Relaxed structures: P63/mmc Hf(10-11) on F-43m AlSb(110)

6 cells of Hf(10-11) on 4 of AlSb(110), with [1-10-1] along [1-1-2]; the film is strained by +1.4% and −3.1% in the plane and +0.5% along its normal. The learned potential PET-MAD placed the film on the substrate, for up to three pairs of terminations. DFT then relaxed up to 6 Å on each side of the interface, with the rest of the substrate held and the rest of the film rigid, and the same atoms of each slab alone.

The interface (Al44Hf60Sb44), relaxed in r2SCAN+rVV10:
148
Lattice="4.3594 6.1652 0 -13.0783 6.1652 0 0 0 48" pbc="T T F"
Sb -2.184 1.735 6.909
Sb -10.903 7.9 6.909
Sb -6.543 7.9 6.909
Sb -2.184 7.9 6.909
Al -0.007 0.486 7.719
Al -8.726 6.652 7.719
Al -4.366 6.652 7.719
Al -0.007 6.652 7.719
Al -2.177 3.056 9.237
Al -10.896 9.221 9.237
Al -6.537 9.221 9.237
Al -2.177 9.221 9.237
Sb -8.717 4.606 9.376
Sb -4.357 4.606 9.376
Sb 0.002 4.606 9.376
Sb -8.717 10.772 9.376
Al -0.001 0.02 11.535
Sb -2.178 1.571 11.49
Al -8.72 6.186 11.535
Al -4.36 6.186 11.535
Al -0.001 6.186 11.535
Sb -10.897 7.736 11.49
Sb -6.538 7.736 11.49
Sb -2.178 7.736 11.49
Al -6.539 3.083 13.692
Al -2.18 3.083 13.692
Al 2.18 3.083 13.692
Sb -8.719 4.624 13.692
Sb -4.359 4.624 13.692
Sb 0 4.624 13.692
Al -6.539 9.248 13.692
Sb -8.719 10.789 13.692
Al 0 0 15.872
Sb -2.18 1.541 15.872
Al -8.719 6.165 15.872
Al -4.359 6.165 15.872
Al 0 6.165 15.872
Sb -10.899 7.706 15.872
Sb -6.539 7.707 15.872
Sb -2.18 7.707 15.872
Al -6.539 3.083 18.052
Al -2.18 3.083 18.052
Al 2.18 3.083 18.052
Sb -8.719 4.624 18.052
Sb -4.359 4.624 18.052
Sb 0 4.624 18.052
Al -6.539 9.248 18.052
Sb -8.719 10.789 18.052
Al 0 0 20.231
Sb -2.18 1.541 20.231
Al -8.719 6.165 20.231
Al -4.359 6.165 20.231
Al 0 6.165 20.231
Sb -10.899 7.706 20.231
Sb -6.539 7.707 20.231
Sb -2.18 7.707 20.231
Al -6.539 3.083 22.411
Al -2.18 3.083 22.411
Al 2.18 3.083 22.411
Sb -8.719 4.624 22.411
Sb -4.359 4.624 22.411
Sb 0 4.624 22.411
Al -6.539 9.248 22.411
Sb -8.719 10.789 22.411
Al -4.456 6.223 24.54
Al 0.05 6.252 24.506
Sb -2.206 7.641 24.543
Sb -2.131 1.576 24.575
Al -8.67 6.137 24.598
Sb -10.894 7.597 24.557
Sb -6.584 7.802 24.64
Al -8.74 12.259 24.631
Al -2.176 3.369 26.532
Sb 0.094 4.708 26.618
Al 2.082 2.95 26.712
Sb -4.478 4.68 26.676
Sb -8.601 4.561 26.774
Al -2.081 9.066 26.764
Al -6.543 9.329 26.864
Sb -8.845 10.747 26.86
Sb -1.986 2.421 28.941
Al -7.967 5.862 29.003
Al 3.556 6.088 29.007
Sb -1.493 7.662 29.086
Sb -11.367 7.936 29.129
Al 0.499 5.069 29.218
Al -5.19 5.212 29.204
Sb -5.966 8.06 29.166
Hf 2.697 3.989 31.041
Hf -3.231 3.985 31.085
Hf 1.797 6.89 31.101
Hf -3.846 7.112 31.09
Hf -4.618 10.154 31.145
Hf -9.584 7.11 31.233
Hf -0.203 3.046 31.35
Hf -6.087 3.103 31.487
Hf -12.501 6.123 31.53
Hf -6.746 6.105 31.474
Hf -1.047 6.074 31.5
Hf -7.501 9.269 31.47
Hf -3.962 2.073 33.476
Hf -10.48 5.147 33.507
Hf 1.113 5.143 33.511
Hf -4.661 5.158 33.529
Hf -11.254 8.253 33.517
Hf -5.386 8.265 33.526
Hf -1.082 1.185 33.85
Hf -1.781 4.236 33.859
Hf -7.603 4.303 33.889
Hf -2.519 7.37 33.888
Hf -9.069 10.422 33.865
Hf -8.325 7.374 33.953
Hf -5.57 3.254 35.932
Hf 0.243 3.255 35.932
Hf -12.109 6.337 35.932
Hf -6.296 6.337 35.932
Hf -0.484 6.337 35.932
Hf -7.023 9.42 35.932
Hf -2.68 2.393 36.328
Hf -9.219 5.475 36.328
Hf -3.407 5.475 36.328
Hf 2.406 5.475 36.328
Hf -9.946 8.558 36.328
Hf -4.133 8.558 36.328
Hf -0.617 1.37 38.359
Hf -7.156 4.452 38.359
Hf -1.344 4.452 38.359
Hf -7.883 7.535 38.359
Hf -2.07 7.535 38.359
Hf -8.61 10.618 38.359
Hf -4.268 3.554 38.833
Hf 1.545 3.554 38.833
Hf -10.807 6.636 38.833
Hf -4.994 6.636 38.833
Hf 0.818 6.636 38.833
Hf -5.721 9.719 38.833
Hf -2.123 2.601 40.73
Hf -8.662 5.684 40.73
Hf -2.849 5.684 40.73
Hf 2.963 5.684 40.73
Hf -9.389 8.766 40.73
Hf -3.576 8.766 40.73
Hf 0.714 1.686 41.103
Hf -5.825 4.769 41.103
Hf -0.012 4.769 41.103
Hf -6.552 7.851 41.103
Hf -0.739 7.851 41.103
Hf -7.278 10.934 41.103

The strained slab of P63/mmc Hf(10-11) alone (Hf60), relaxed in r2SCAN+rVV10:
60
Lattice="4.3594 6.1652 0 -13.0783 6.1652 0 0 0 23.04" pbc="T T F"
Hf -3.084 3.97 6.535
Hf 2.729 3.97 6.535
Hf -9.623 7.053 6.535
Hf -3.81 7.053 6.535
Hf 2.002 7.053 6.535
Hf -4.537 10.135 6.535
Hf -6.044 3.031 6.931
Hf -0.232 3.031 6.931
Hf -12.583 6.114 6.931
Hf -6.771 6.114 6.931
Hf -0.958 6.114 6.931
Hf -7.497 9.196 6.931
Hf -3.919 2.117 8.864
Hf -10.458 5.2 8.864
Hf -4.645 5.2 8.864
Hf 1.167 5.2 8.864
Hf -11.184 8.282 8.864
Hf -5.372 8.282 8.864
Hf -1.04 1.207 9.272
Hf -7.579 4.29 9.272
Hf -1.766 4.29 9.272
Hf -8.305 7.372 9.272
Hf -2.493 7.372 9.272
Hf -9.032 10.455 9.272
Hf -5.57 3.263 11.317
Hf 0.243 3.264 11.317
Hf -12.109 6.346 11.317
Hf -6.296 6.346 11.317
Hf -0.484 6.346 11.317
Hf -7.023 9.429 11.317
Hf -2.68 2.402 11.712
Hf -9.22 5.484 11.712
Hf -3.407 5.484 11.712
Hf 2.406 5.484 11.712
Hf -9.946 8.567 11.712
Hf -4.133 8.567 11.712
Hf -0.617 1.379 13.743
Hf -7.157 4.462 13.743
Hf -1.344 4.462 13.743
Hf -7.883 7.544 13.743
Hf -2.071 7.544 13.743
Hf -8.61 10.627 13.743
Hf -4.268 3.563 14.217
Hf 1.545 3.563 14.217
Hf -10.807 6.645 14.217
Hf -4.994 6.645 14.217
Hf 0.818 6.645 14.217
Hf -5.721 9.728 14.217
Hf -2.123 2.61 16.115
Hf -8.662 5.693 16.115
Hf -2.849 5.693 16.115
Hf 2.963 5.693 16.115
Hf -9.389 8.775 16.115
Hf -3.576 8.775 16.115
Hf 0.714 1.695 16.488
Hf -5.825 4.778 16.488
Hf -0.012 4.778 16.488
Hf -6.552 7.86 16.488
Hf -0.739 7.86 16.488
Hf -7.278 10.943 16.488
